Relaxed surfaces of Ga2SbAs (I-42d)

Miller indices refer to the conventional cell with roughly a = 6.0 Å, c = 11.9 Å. A slab's termination, or an adsorbate's site, needn't be the most stable one. Unless it was free, the lattice is the bulk crystal's, which may come from another functional.

A (110) slab (6 As, 12 Ga and 6 Sb atoms), relaxed in r2SCAN+rVV10:
24
Lattice="7.1838 0 0 -2.3726 6.7807 0 0 0 24.8781" pbc="T T F"
Sb 1.326 6.728 6.904
As -1.152 3.342 7.043
Ga -0.934 5.66 7.668
Ga 3.888 2.438 7.759
Ga -0.026 2.681 9.141
As 2.312 3.459 9.308
Ga 2.241 5.939 9.286
Sb 7.09 0.066 9.399
As 3.516 0.049 11.329
Ga 3.464 2.516 11.304
Sb 5.939 3.436 11.381
Ga -1.191 6.066 11.579
Ga 2.401 6.066 13.299
As 7.108 0.049 13.549
Sb 2.347 3.436 13.497
Ga -0.128 2.516 13.575
Sb 3.498 0.066 15.479
As 5.903 3.459 15.57
Ga -1.351 5.939 15.592
Ga 3.566 2.681 15.737
Ga 0.296 2.438 17.119
Ga 2.658 5.66 17.21
As 2.44 3.342 17.835
Sb -2.266 6.728 17.974

A (102) slab (10 As, 20 Ga and 10 Sb atoms), relaxed in r2SCAN+rVV10:
40
Lattice="5.879 0 0 0 16.5998 0 0 0 22.7849" pbc="T T F"
Sb 0.095 0.009 6.902
Sb 0.036 12.392 6.891
As 0.12 4.21 7.092
As 0.052 8.29 7.076
Ga 4.756 2.214 7.636
Ga 4.83 6.226 7.718
Ga 4.607 14.528 7.698
Ga 4.687 10.244 7.776
Ga 1.306 8.398 9.205
Ga 1.447 12.415 9.162
Sb 2.794 2.078 9.327
Ga 1.183 4.166 9.327
Sb 2.8 6.237 9.341
As 2.802 10.355 9.314
As 2.794 14.495 9.306
Ga 1.321 16.485 9.275
Sb 5.791 12.423 11.329
Ga 4.295 14.596 11.274
As 5.777 16.578 11.329
Ga 4.445 2.061 11.392
Ga 4.139 10.361 11.392
As 5.777 4.143 11.456
Ga 4.295 6.125 11.51
Sb 5.791 8.298 11.456
Sb 2.8 14.484 13.444
Sb 2.794 2.043 13.458
Ga 1.321 4.237 13.509
As 2.794 6.226 13.479
As 2.802 10.366 13.471
Ga 1.183 16.555 13.458
Ga 1.447 8.306 13.623
Ga 1.306 12.324 13.58
Ga 4.687 10.477 15.009
Ga 4.756 1.907 15.149
Ga 4.607 6.193 15.087
Ga 4.83 14.495 15.067
As 0.052 12.431 15.709
As 0.12 16.511 15.692
Sb 0.095 4.113 15.883
Sb 0.036 8.329 15.893

A (211) slab (8 As, 16 Ga and 8 Sb atoms), relaxed in r2SCAN+rVV10 with the first 12 atoms held:
32
Lattice="7.1838 0 0 -0.033 10.9878 0 0 0 24.2842" pbc="T T F"
Sb 2.373 6.277 10.347
Ga 7.1 7.178 10.604
As 1.186 2.352 10.988
Ga 6.032 3.098 11.182
As 7.151 9.415 11.629
Ga 4.813 10.083 12.013
Sb 5.964 5.49 12.271
Ga 3.508 6.314 12.718
Sb 4.778 1.566 12.912
Ga 2.321 2.467 13.169
As 3.559 8.629 13.553
Ga 1.221 9.374 13.747
Sb 1.054 3.324 7.038
Sb 0.31 0.55 7.455
Ga 6.265 4.689 8.091
As 6.277 7.126 8.216
Ga 5.19 0.963 8.5
Ga 4.121 7.696 9.047
As 4.636 3.218 9.097
Ga 2.242 3.805 9.368
Sb 3.568 10.197 9.635
Ga 1.034 0.083 10.037
As 2.317 4.746 14.189
Ga 7.114 5.465 14.669
Sb 1.183 0.779 14.796
Ga 5.986 1.693 15.357
Ga 5.085 9.124 15.436
Sb 0.19 7.889 15.711
Ga 3.811 3.779 15.872
As 6.139 3.961 16.344
Ga 3.163 1.415 16.35
As 4.999 0.021 16.947

A (116) slab (12 As, 24 Ga and 12 Sb atoms), relaxed in r2SCAN+rVV10 with the first 16 atoms held:
48
Lattice="8.3142 0 0 0 13.7789 0 0 0 23.6035" pbc="T T F"
Sb 0 4.982 10.675
As 4.157 4.982 10.675
Sb 2.079 11.872 10.675
As 6.236 11.872 10.675
Ga 1.976 0.69 11.073
Ga 0.103 7.579 11.073
Ga 6.338 0.504 11.161
Ga 4.054 7.393 11.161
As 0 1.22 12.443
Sb 4.157 1.22 12.443
As 2.079 8.109 12.443
Sb 6.236 8.109 12.443
Ga 4.26 3.817 12.841
Ga 6.133 10.706 12.841
Ga 8.211 3.631 12.928
Ga 2.181 10.52 12.928
Sb 1.274 5.472 6.899
Sb 0.805 12.362 6.899
As 6.856 5.549 7.013
As 3.537 12.439 7.013
Ga 0.202 0.876 7.935
Ga 1.877 7.765 7.935
Ga 3.953 0.765 8.03
Ga 6.44 7.654 8.03
Sb 6.233 1.841 8.802
Sb 4.16 8.73 8.802
As 2.088 2.002 8.941
As 8.305 8.892 8.941
Ga 6.194 4.542 9.239
Ga 4.199 11.432 9.239
Ga 2.131 4.467 9.301
Ga 8.262 11.357 9.301
Sb 2.031 4.437 14.189
As 6.237 4.357 14.175
As 4.155 11.246 14.175
Sb 0.047 11.326 14.189
Ga 0.145 0.17 14.719
Ga 1.934 7.06 14.719
Ga 6.23 6.766 14.829
Ga 4.163 13.655 14.829
Ga 2.937 2.591 15.79
Ga 5.411 2.677 15.775
Ga 7.455 9.48 15.79
Ga 4.981 9.566 15.775
As 2.125 0.387 16.138
As 8.268 7.277 16.138
Sb 6.369 0.359 16.314
Sb 4.024 7.249 16.314
